Relaxed structures: amorphous Al0.9Nd0.1O0.91N0.39 on GaN

The learned potential PET-MAD made the insulator by melting and quenching. DFT then relaxed each cell, the stacks only partly.

A periodic stack with two interfaces, and hydrogen caps where the channel is cut (Al54Ga120H18N146Nd6O60), relaxed in r2SCAN:
404
Lattice="9.5674 5.5237 0 -9.5674 5.5237 0 0 0 47.4314" pbc="T T T"
Ga -1.598 2.768 0.044
Ga -1.679 8.256 0.021
Ga 1.6 2.777 0.112
Ga 4.776 2.773 0.053
Ga 0.012 5.543 0.072
Ga 6.422 5.565 0.061
N 1.593 10.117 0.548
N -4.847 4.61 0.581
N -1.618 4.607 0.627
N 4.833 4.619 0.641
N 3.141 7.374 0.593
N -1.58 10.111 0.608
N -0.003 1.818 0.655
N -3.2 1.885 0.667
N 3.185 1.856 0.67
N 1.623 4.619 0.696
N -3.236 7.344 0.68
N -0.078 7.38 0.694
Ga -7.965 4.601 2.542
Ga -4.799 4.604 2.545
Ga -0.001 1.835 2.605
Ga -3.195 1.855 2.605
Ga -1.603 4.606 2.587
Ga 1.605 4.61 2.614
Ga 4.785 4.606 2.594
Ga -6.375 7.359 2.601
Ga -3.195 7.359 2.607
Ga -0.008 7.37 2.615
Ga 3.181 7.368 2.554
Ga -1.589 10.122 2.586
N 0 0 3.237
N -4.784 2.762 3.237
N -1.595 2.762 3.237
N 1.595 2.762 3.237
N 4.784 2.762 3.237
N -6.378 5.524 3.237
N -3.189 5.524 3.237
N 0 5.524 3.237
N 3.189 5.524 3.237
N 6.378 5.524 3.237
N -1.595 8.286 3.237
N 1.595 8.286 3.237
Ga 0 0 5.194
Ga -4.784 2.762 5.194
Ga -1.595 2.762 5.194
Ga 1.595 2.762 5.194
Ga 4.784 2.762 5.194
Ga -6.378 5.524 5.194
Ga -3.189 5.524 5.194
Ga 0 5.524 5.194
Ga 3.189 5.524 5.194
Ga 6.378 5.524 5.194
Ga -1.595 8.286 5.194
Ga 1.595 8.286 5.194
N -3.189 1.841 5.835
N 0 1.841 5.835
N 3.189 1.841 5.835
N -7.973 4.603 5.835
N -4.784 4.603 5.835
N -1.595 4.603 5.835
N 1.595 4.603 5.835
N 4.784 4.603 5.835
N 7.973 4.603 5.835
N -3.189 7.365 5.835
N 0 7.365 5.835
N 3.189 7.365 5.835
Ga -3.189 1.841 7.792
Ga 0 1.841 7.792
Ga 3.189 1.841 7.792
Ga -7.973 4.603 7.792
Ga -4.784 4.603 7.792
Ga -1.595 4.603 7.792
Ga 1.595 4.603 7.792
Ga 4.784 4.603 7.792
Ga 7.973 4.603 7.792
Ga -3.189 7.365 7.792
Ga 0 7.365 7.792
Ga 3.189 7.365 7.792
N 0 0 8.432
N -4.784 2.762 8.432
N -1.595 2.762 8.432
N 1.595 2.762 8.432
N 4.784 2.762 8.432
N -6.378 5.524 8.432
N -3.189 5.524 8.432
N 0 5.524 8.432
N 3.189 5.524 8.432
N 6.378 5.524 8.432
N -1.595 8.286 8.432
N 1.595 8.286 8.432
Ga 0 0 10.389
Ga -4.784 2.762 10.389
Ga -1.595 2.762 10.389
Ga 1.595 2.762 10.389
Ga 4.784 2.762 10.389
Ga -6.378 5.524 10.389
Ga -3.189 5.524 10.389
Ga 0 5.524 10.389
Ga 3.189 5.524 10.389
Ga 6.378 5.524 10.389
Ga -1.595 8.286 10.389
Ga 1.595 8.286 10.389
N -3.189 1.841 11.029
N 0 1.841 11.029
N 3.189 1.841 11.029
N -7.973 4.603 11.029
N -4.784 4.603 11.029
N -1.595 4.603 11.029
N 1.595 4.603 11.029
N 4.784 4.603 11.029
N 7.973 4.603 11.029
N -3.189 7.365 11.029
N 0 7.365 11.029
N 3.189 7.365 11.029
H -3.189 1.841 12.049
H 0 1.841 12.049
H 3.189 1.841 12.049
H -7.973 4.603 12.049
H -1.595 4.603 12.049
H 4.784 4.603 12.049
H -3.189 7.365 12.049
H 0 7.365 12.049
H 3.189 7.365 12.049
H -3.189 1.841 16.009
H 0 1.841 16.009
H 3.189 1.841 16.009
H -7.973 4.603 16.009
H -1.595 4.603 16.009
H 4.784 4.603 16.009
H -3.189 7.365 16.009
H 0 7.365 16.009
H 3.189 7.365 16.009
N -3.189 1.841 17.029
N 0 1.841 17.029
N 3.189 1.841 17.029
N -7.973 4.603 17.029
N -4.784 4.603 17.029
N -1.595 4.603 17.029
N 1.595 4.603 17.029
N 4.784 4.603 17.029
N 7.973 4.603 17.029
N -3.189 7.365 17.029
N 0 7.365 17.029
N 3.189 7.365 17.029
Ga 0 0 17.669
Ga -4.784 2.762 17.669
Ga -1.595 2.762 17.669
Ga 1.595 2.762 17.669
Ga 4.784 2.762 17.669
Ga -6.378 5.524 17.669
Ga -3.189 5.524 17.669
Ga 0 5.524 17.669
Ga 3.189 5.524 17.669
Ga 6.378 5.524 17.669
Ga -1.595 8.286 17.669
Ga 1.595 8.286 17.669
N 0 0 19.626
N -4.784 2.762 19.626
N -1.595 2.762 19.626
N 1.595 2.762 19.626
N 4.784 2.762 19.626
N -6.378 5.524 19.626
N -3.189 5.524 19.626
N 0 5.524 19.626
N 3.189 5.524 19.626
N 6.378 5.524 19.626
N -1.595 8.286 19.626
N 1.595 8.286 19.626
Ga -3.189 1.841 20.266
Ga 0 1.841 20.266
Ga 3.189 1.841 20.266
Ga -7.973 4.603 20.266
Ga -4.784 4.603 20.266
Ga -1.595 4.603 20.266
Ga 1.595 4.603 20.266
Ga 4.784 4.603 20.266
Ga 7.973 4.603 20.266
Ga -3.189 7.365 20.266
Ga 0 7.365 20.266
Ga 3.189 7.365 20.266
N -3.189 1.841 22.223
N 0 1.841 22.223
N 3.189 1.841 22.223
N -7.973 4.603 22.223
N -4.784 4.603 22.223
N -1.595 4.603 22.223
N 1.595 4.603 22.223
N 4.784 4.603 22.223
N 7.973 4.603 22.223
N -3.189 7.365 22.223
N 0 7.365 22.223
N 3.189 7.365 22.223
Ga 0 0 22.863
Ga -4.784 2.762 22.863
Ga -1.595 2.762 22.863
Ga 1.595 2.762 22.863
Ga 4.784 2.762 22.863
Ga -6.378 5.524 22.863
Ga -3.189 5.524 22.863
Ga 0 5.524 22.863
Ga 3.189 5.524 22.863
Ga 6.378 5.524 22.863
Ga -1.595 8.286 22.863
Ga 1.595 8.286 22.863
N 0 0 24.82
N -4.784 2.762 24.82
N -1.595 2.762 24.82
N 1.595 2.762 24.82
N 4.784 2.762 24.82
N -6.378 5.524 24.82
N -3.189 5.524 24.82
N 0 5.524 24.82
N 3.189 5.524 24.82
N 6.378 5.524 24.82
N -1.595 8.286 24.82
N 1.595 8.286 24.82
Ga 4.795 4.603 25.416
Ga 3.191 7.382 25.439
Ga -3.189 1.846 25.48
Ga -0.003 1.83 25.473
Ga -7.955 4.607 25.488
Ga -4.783 4.603 25.497
Ga -1.591 4.607 25.477
Ga 1.577 4.592 25.46
Ga 7.98 4.606 25.489
Ga -6.385 7.35 25.464
Ga -3.186 7.373 25.454
Ga -0.002 7.361 25.463
N 4.799 4.62 27.349
N -3.19 1.85 27.443
N -0.014 1.799 27.405
N -7.874 4.583 27.422
N -1.586 4.624 27.427
N 1.579 4.572 27.418
N -6.369 7.318 27.402
N -3.198 7.409 27.415
N -0.008 7.358 27.4
N 3.212 7.382 27.395
N -4.723 4.583 27.492
N -1.585 10.128 27.459
Ga 3.187 5.525 27.838
Ga 4.745 2.803 27.946
Ga 1.603 8.269 28.023
Ga 1.576 2.681 28.061
Ga -1.577 2.761 28.062
Ga 0 5.528 28.134
Ga 6.39 5.53 28.066
Ga -3.148 5.565 28.056
Ga -1.586 8.29 28.058
Ga 4.795 8.268 28.107
Ga 0.055 11.015 28.146
Ga -6.294 5.498 28.206
O 3.215 5.535 29.751
O -1.444 2.933 29.862
O 4.49 2.928 29.85
O 6.087 5.591 29.877
O -3.119 6.091 29.897
O 1.452 7.929 29.871
N 0.403 10.726 29.94
N 1.632 2.585 29.971
O -1.403 8.216 29.987
N -0.012 5.54 30.066
O 4.618 8.074 30.061
N -5.975 5.598 30.193
Al 3.006 3.76 30.483
Al 0.217 9.041 30.55
Al -7.815 6.258 30.602
Al 4.658 6.326 30.596
Al -4.614 6.86 30.612
Al 1.657 6.277 30.749
Al -1.535 6.456 30.725
Al 0.314 3.772 30.82
Al -5.174 4.01 31.224
Al -2.183 2.586 31.428
O 1.905 4.587 31.578
Nd 6.904 4.296 31.893
N -3.418 3.837 32.144
O 4.711 5.4 32.11
O 7.732 6.436 32.06
O 2.55 7.038 32.079
O -4.166 7.578 32.126
O -0.194 8.823 32.209
O 1.35 0.79 32.332
N -0.607 3.239 32.301
N -1.638 6.28 32.574
Al -0.262 1.473 32.773
N -6.119 4.164 32.816
Al -1.725 4.5 33.05
Al 3.311 5.783 33.176
Al -3.217 6.997 33.506
Al -0.618 7.641 33.458
Al -7.248 5.442 33.626
Al 2.31 8.226 33.609
Al -4.485 4.2 33.729
O -2.232 8.446 33.94
O 0.893 6.936 34.111
O 2.678 4.597 34.257
O 3.611 7.137 34.341
O -0.305 1.37 34.467
O 1.478 9.615 34.479
N -4.045 5.822 34.67
O -1.576 4.206 34.803
O -3.974 3.231 35.041
N -6.965 6.674 34.973
Al 2.606 3.071 35.213
Al -0.493 2.904 35.329
Al 1.414 5.65 35.501
Al 4.666 7.466 35.794
O 4.264 2.89 35.949
Al -2.905 4.813 35.945
Al -5.323 6.599 35.927
N 1.01 3.807 35.992
Nd -8.818 5.627 36.231
O 2.791 6.023 36.64
O 5.838 6.39 36.579
O -2.245 6.292 36.705
O 0.558 6.924 36.654
O -0.727 1.968 36.817
Nd 6.015 4.112 36.762
O 3.642 8.467 36.901
O -1.107 9.179 36.867
Al -1.039 7.335 37.287
O -3.278 3.829 37.417
Al 2.072 7.681 37.354
Al 0.615 3.007 37.683
N -5.244 5.939 37.796
O 1.653 1.574 37.868
Al -4.934 4.076 37.957
O 1.485 9.287 38.109
Al 2.723 5.326 38.272
Nd -2.42 1.848 38.366
Al -0.3 9.456 38.441
O 4.344 4.911 38.584
O -0.769 3.429 38.831
N -3.402 8.467 38.774
O 1.642 4.066 38.885
Al -6.703 6.557 39
O 2.087 6.817 38.977
O 8.789 5.457 39.095
N -0.697 7.798 39.147
Al -4.099 6.77 39.15
Al 4.688 3.608 39.633
N -5.225 3.509 39.656
Al 2.523 9.281 39.846
Al 0.288 3.966 40.049
O -7.491 5.443 40.11
Al 0.717 7.118 40.08
N -5.617 7.496 40.165
Al -2.181 8.275 40.157
O -2.881 6.628 40.566
O 0.367 5.507 40.886
O 6.509 7.06 40.956
N 1.357 8.505 41.075
Al -4.301 3.056 41.155
O 0.059 2.622 41.253
O 4.973 4.054 41.3
O -2.024 9.686 41.345
Nd 0.126 10.738 41.331
Al 6.167 5.305 41.875
Al -1.841 2.543 42.009
Al -5.193 7.944 41.99
N -2.922 4.033 42.086
Al -2.694 5.932 42.225
O 4.055 8.376 42.41
Al 1.265 2.612 42.645
Al 2.318 8.097 42.574
Al 0.307 5.629 42.667
O -1.554 1.207 43.129
N 3 3.139 43.148
N -4.175 6.805 43.11
O 1.156 0.967 43.173
N 1.972 6.301 43.204
N -1.17 6.539 43.169
N 5.124 5.704 43.296
O 0.271 3.914 43.359
Al 3.45 5.017 43.451
O 2.06 9.479 43.669
Nd -4.998 4.469 44.025
Al -8.084 5.363 44.497
Al -0.667 7.035 44.838
Al -3.523 7.227 44.799
Al -1.447 1.034 44.852
Al 3.127 2.238 44.855
Al 5.055 6.459 44.909
Al 0.13 3.779 45.09
Al 1.816 6.397 45.051
N -6.595 5.954 45.389
O 9.496 5.555 45.471
N 3.418 5.653 45.492
O 4.893 8.158 45.523
O -1.187 2.677 45.6
N 0.18 5.514 45.623
O -3.443 5.625 45.578
O -1.98 7.947 45.587
O 0.987 7.91 45.579
O -4.844 8.19 45.609
O 1.628 2.944 45.662
O 6.646 5.962 45.671
Ga -6.401 5.593 47.246
Ga -3.235 5.512 47.392
Ga 3.231 5.495 47.369
Ga 1.492 8.258 47.394
Ga 4.752 8.294 47.379
Ga 0.008 11.035 47.391

A periodic stack with two interfaces, and hydrogen caps where the channel is cut (Al54Ga120H18N146Nd6O60), relaxed in r2SCAN:
404
Lattice="9.5674 5.5237 0 -9.5674 5.5237 0 0 0 48.1209" pbc="T T T"
Ga 0.033 5.48 0.023
Ga 3.203 5.468 0.036
Ga 4.766 2.755 0.093
Ga 4.75 8.294 0.055
Ga -3.158 5.484 0.151
Ga -1.6 8.292 0.321
N 8.003 4.636 0.542
N -0.016 1.856 0.583
N 4.823 4.594 0.649
N -6.396 7.334 0.634
N -0.002 7.347 0.639
N 6.367 7.335 0.592
N 1.615 10.085 0.553
N 1.611 4.542 0.656
N -4.768 4.617 0.717
N -1.563 4.58 0.69
N 3.154 7.306 0.654
N -3.189 7.36 0.701
Ga -0.002 1.852 2.548
Ga -7.968 4.599 2.533
Ga 6.379 7.359 2.547
Ga 3.175 1.834 2.578
Ga -4.793 4.605 2.623
Ga -1.586 4.591 2.612
Ga 1.602 4.586 2.588
Ga 4.795 4.612 2.582
Ga 7.974 4.643 2.568
Ga 0.02 7.355 2.621
Ga 3.183 7.355 2.591
Ga -3.204 7.359 2.658
N 0 0 3.237
N -4.784 2.762 3.237
N -1.595 2.762 3.237
N 1.595 2.762 3.237
N 4.784 2.762 3.237
N -6.378 5.524 3.237
N -3.189 5.524 3.237
N 0 5.524 3.237
N 3.189 5.524 3.237
N 6.378 5.524 3.237
N -1.595 8.286 3.237
N 1.595 8.286 3.237
Ga 0 0 5.194
Ga -4.784 2.762 5.194
Ga -1.595 2.762 5.194
Ga 1.595 2.762 5.194
Ga 4.784 2.762 5.194
Ga -6.378 5.524 5.194
Ga -3.189 5.524 5.194
Ga 0 5.524 5.194
Ga 3.189 5.524 5.194
Ga 6.378 5.524 5.194
Ga -1.595 8.286 5.194
Ga 1.595 8.286 5.194
N -3.189 1.841 5.835
N 0 1.841 5.835
N 3.189 1.841 5.835
N -7.973 4.603 5.835
N -4.784 4.603 5.835
N -1.595 4.603 5.835
N 1.595 4.603 5.835
N 4.784 4.603 5.835
N 7.973 4.603 5.835
N -3.189 7.365 5.835
N 0 7.365 5.835
N 3.189 7.365 5.835
Ga -3.189 1.841 7.792
Ga 0 1.841 7.792
Ga 3.189 1.841 7.792
Ga -7.973 4.603 7.792
Ga -4.784 4.603 7.792
Ga -1.595 4.603 7.792
Ga 1.595 4.603 7.792
Ga 4.784 4.603 7.792
Ga 7.973 4.603 7.792
Ga -3.189 7.365 7.792
Ga 0 7.365 7.792
Ga 3.189 7.365 7.792
N 0 0 8.432
N -4.784 2.762 8.432
N -1.595 2.762 8.432
N 1.595 2.762 8.432
N 4.784 2.762 8.432
N -6.378 5.524 8.432
N -3.189 5.524 8.432
N 0 5.524 8.432
N 3.189 5.524 8.432
N 6.378 5.524 8.432
N -1.595 8.286 8.432
N 1.595 8.286 8.432
Ga 0 0 10.389
Ga -4.784 2.762 10.389
Ga -1.595 2.762 10.389
Ga 1.595 2.762 10.389
Ga 4.784 2.762 10.389
Ga -6.378 5.524 10.389
Ga -3.189 5.524 10.389
Ga 0 5.524 10.389
Ga 3.189 5.524 10.389
Ga 6.378 5.524 10.389
Ga -1.595 8.286 10.389
Ga 1.595 8.286 10.389
N -3.189 1.841 11.029
N 0 1.841 11.029
N 3.189 1.841 11.029
N -7.973 4.603 11.029
N -4.784 4.603 11.029
N -1.595 4.603 11.029
N 1.595 4.603 11.029
N 4.784 4.603 11.029
N 7.973 4.603 11.029
N -3.189 7.365 11.029
N 0 7.365 11.029
N 3.189 7.365 11.029
H -3.189 1.841 12.049
H 0 1.841 12.049
H 3.189 1.841 12.049
H -7.973 4.603 12.049
H -1.595 4.603 12.049
H 4.784 4.603 12.049
H -3.189 7.365 12.049
H 0 7.365 12.049
H 3.189 7.365 12.049
H -3.189 1.841 16.009
H 0 1.841 16.009
H 3.189 1.841 16.009
H -7.973 4.603 16.009
H -1.595 4.603 16.009
H 4.784 4.603 16.009
H -3.189 7.365 16.009
H 0 7.365 16.009
H 3.189 7.365 16.009
N -3.189 1.841 17.029
N 0 1.841 17.029
N 3.189 1.841 17.029
N -7.973 4.603 17.029
N -4.784 4.603 17.029
N -1.595 4.603 17.029
N 1.595 4.603 17.029
N 4.784 4.603 17.029
N 7.973 4.603 17.029
N -3.189 7.365 17.029
N 0 7.365 17.029
N 3.189 7.365 17.029
Ga 0 0 17.669
Ga -4.784 2.762 17.669
Ga -1.595 2.762 17.669
Ga 1.595 2.762 17.669
Ga 4.784 2.762 17.669
Ga -6.378 5.524 17.669
Ga -3.189 5.524 17.669
Ga 0 5.524 17.669
Ga 3.189 5.524 17.669
Ga 6.378 5.524 17.669
Ga -1.595 8.286 17.669
Ga 1.595 8.286 17.669
N 0 0 19.626
N -4.784 2.762 19.626
N -1.595 2.762 19.626
N 1.595 2.762 19.626
N 4.784 2.762 19.626
N -6.378 5.524 19.626
N -3.189 5.524 19.626
N 0 5.524 19.626
N 3.189 5.524 19.626
N 6.378 5.524 19.626
N -1.595 8.286 19.626
N 1.595 8.286 19.626
Ga -3.189 1.841 20.266
Ga 0 1.841 20.266
Ga 3.189 1.841 20.266
Ga -7.973 4.603 20.266
Ga -4.784 4.603 20.266
Ga -1.595 4.603 20.266
Ga 1.595 4.603 20.266
Ga 4.784 4.603 20.266
Ga 7.973 4.603 20.266
Ga -3.189 7.365 20.266
Ga 0 7.365 20.266
Ga 3.189 7.365 20.266
N -3.189 1.841 22.223
N 0 1.841 22.223
N 3.189 1.841 22.223
N -7.973 4.603 22.223
N -4.784 4.603 22.223
N -1.595 4.603 22.223
N 1.595 4.603 22.223
N 4.784 4.603 22.223
N 7.973 4.603 22.223
N -3.189 7.365 22.223
N 0 7.365 22.223
N 3.189 7.365 22.223
Ga 0 0 22.863
Ga -4.784 2.762 22.863
Ga -1.595 2.762 22.863
Ga 1.595 2.762 22.863
Ga 4.784 2.762 22.863
Ga -6.378 5.524 22.863
Ga -3.189 5.524 22.863
Ga 0 5.524 22.863
Ga 3.189 5.524 22.863
Ga 6.378 5.524 22.863
Ga -1.595 8.286 22.863
Ga 1.595 8.286 22.863
N 0 0 24.82
N -4.784 2.762 24.82
N -1.595 2.762 24.82
N 1.595 2.762 24.82
N 4.784 2.762 24.82
N -6.378 5.524 24.82
N -3.189 5.524 24.82
N 0 5.524 24.82
N 3.189 5.524 24.82
N 6.378 5.524 24.82
N -1.595 8.286 24.82
N 1.595 8.286 24.82
Ga -1.589 4.603 25.431
Ga 4.782 4.594 25.434
Ga -0.008 7.37 25.443
Ga -3.2 1.849 25.462
Ga 0.002 1.835 25.484
Ga 3.176 1.849 25.518
Ga -7.972 4.625 25.507
Ga -4.787 4.613 25.487
Ga 1.595 4.59 25.453
Ga -3.195 7.383 25.503
Ga 3.201 7.389 25.453
Ga -1.582 10.119 25.457
N -0.024 1.826 27.434
N -1.563 4.607 27.35
N 1.62 4.597 27.384
N 4.764 4.611 27.37
N -4.771 4.675 27.433
N -0.013 7.395 27.367
N 6.347 7.377 27.42
N 3.233 7.465 27.404
N -1.584 10.104 27.378
N 3.129 1.888 27.514
N -7.966 4.67 27.506
N -3.236 7.439 27.503
Ga 6.393 5.506 27.925
Ga 3.198 5.593 27.899
Ga -1.615 2.775 27.979
Ga -3.132 5.561 28.033
Ga 0.01 5.556 27.974
Ga 1.594 8.314 27.96
Ga 4.704 2.828 28.128
Ga -1.587 8.289 28.133
Ga 1.49 2.801 28.197
Ga -4.728 2.853 28.175
Ga 9.497 5.521 28.168
Ga -6.34 5.577 28.168
O 6.256 5.154 29.721
O 0.551 5.614 29.713
O 3.443 5.924 29.733
O -1.627 2.738 29.843
O -2.542 5.595 29.75
O 1.512 8.219 29.833
O -4.34 3.395 29.934
O -1.343 8.279 29.977
O 4.308 3.111 30.101
N 9.193 5.422 30.098
O -6.073 5.838 30.067
N 1.225 2.687 30.169
Al 4.649 4.906 30.546
Al 1.913 6.576 30.504
Al 0.122 9.155 30.569
Al -0.354 1.699 30.676
Al -2.595 4.073 30.707
Al 2.882 1.947 30.822
Al 0.685 4.382 31.008
Al -5.274 4.431 31.118
Al 7.382 5.374 31.117
Nd -2.991 7.139 31.553
O -0.954 4.255 31.808
O -3.724 4.933 31.877
N 1.831 5.466 31.9
O 5.507 5.475 31.959
O -1.477 1.256 32.074
O 3.229 9.112 32.112
O 0.548 8.793 32.234
O -2.005 9.496 32.298
N 2.762 1.792 32.572
O -4.196 8.507 33.184
Al 6.098 4.551 33.297
O -1.403 6.812 33.318
Al -0.808 8.567 33.285
Al 2.065 8.848 33.346
Al -0.992 4.682 33.56
Al 1.907 5.713 33.651
Al 3.743 2.771 33.783
Al -1.549 1.503 33.903
Al -7.503 6.422 34
O 3.141 4.405 34.267
O -7.841 4.737 34.35
N 1.897 7.384 34.409
N -1.838 3.298 34.53
O 6.845 5.615 34.486
N 0.215 1.334 34.588
N 0.484 4.81 34.706
O -0.746 9.247 34.875
N -5.924 7.081 35.184
Al 0.002 2.987 35.486
Al 0.278 10.74 35.607
Al 2.201 4.516 35.793
Nd -0.902 6.963 35.801
O -3.102 8.428 35.991
Al 7.067 4.606 36.081
Al -2.555 3.871 36.206
Al 2.258 7.476 36.222
Al -4.251 7.051 36.256
N -2.881 5.707 36.615
Al 2.654 1.62 36.745
N 1.549 3.088 36.671
O 8.473 5.391 36.785
N 2.879 5.855 36.753
O -7.951 5.67 36.886
O 0.68 7.952 37.043
O -1.014 3.183 37.091
O -3.661 2.976 37.207
O 3.084 8.731 37.154
O 5.935 5.303 37.305
Al 4.303 5.552 37.698
O -5.365 7.192 37.755
Al 0.479 3.891 37.977
Al -7.538 4.413 38.031
Al -5.051 3.407 38.2
N -0.295 5.571 38.319
Al -2.193 5.823 38.388
Nd -2.171 1.376 38.487
Al 0.185 7.611 38.733
O -5.971 4.877 38.833
N -1.731 7.519 39.234
N 0.753 9.436 39.32
O 4.028 5.119 39.371
Al -5.17 6.378 39.398
O 0.049 1.235 39.635
N 1.458 3.791 39.569
N 4.826 7.869 39.654
Al -2.827 8.865 39.722
O 7.533 4.859 39.927
N -3.395 5.301 39.895
N 1.746 6.965 39.937
Al 3.323 3.585 40.01
Al 0.664 5.431 40.033
O -4.48 8.296 40.058
Al 3.595 6.636 40.227
Al -0.275 10.648 40.269
O -6.637 7.206 40.437
Al 1.115 2.293 40.564
Al 1.782 8.666 40.578
O -2.115 2.331 40.78
Al -3.554 3.39 40.752
Al -2.038 6.374 40.805
N -0.524 5.603 41.41
O 3.114 4.002 41.716
N 2.64 9.519 41.84
O 3.682 6.618 42.037
Al -1.093 1.631 42.096
O -2.679 7.428 42.073
N -0.023 11.032 42.101
O 0.239 2.882 42.154
O -4.058 3.328 42.457
Nd -5.207 7.733 42.526
Al 3.829 8.382 42.544
Al -0.039 4.605 42.798
Al -7.851 5.23 42.774
Al 3.09 5.206 42.971
O -1.883 1.262 43.621
O -7.106 6.727 43.587
Al -2.14 6.727 43.605
N 1.434 5.309 43.927
O 4.296 4.265 43.951
O -1.518 5.009 43.963
O -3.838 6.735 44.185
O 3.605 8.101 44.224
Nd -0.953 10.361 44.417
O -0.854 7.668 44.46
O 1.528 10.1 44.462
Nd 5.918 7.629 44.794
Al 0.601 6.809 45.084
Al -7.691 6.35 45.301
Al 2.921 9.144 45.45
Al 4.767 4.338 45.629
Al 1.635 4.391 45.567
Al -1.578 4.755 45.722
Al -4.529 6.449 45.73
N 6.225 5.399 45.991
O 1.672 2.662 46.096
N -6.166 5.563 46.126
O 0.252 0.338 46.179
O -1.945 3.119 46.247
O 1.559 8.006 46.166
O 3.184 4.967 46.346
N 0.111 5.365 46.266
O -5.168 3.012 46.449
O -3.023 5.662 46.417
O -4.671 8.169 46.35
Ga 6.364 5.524 47.866
Ga 0.058 0.038 47.986
Ga 1.601 2.714 48.027
Ga -6.322 5.49 48.029
Ga 1.596 8.216 48.047
Ga -1.636 2.761 48.053
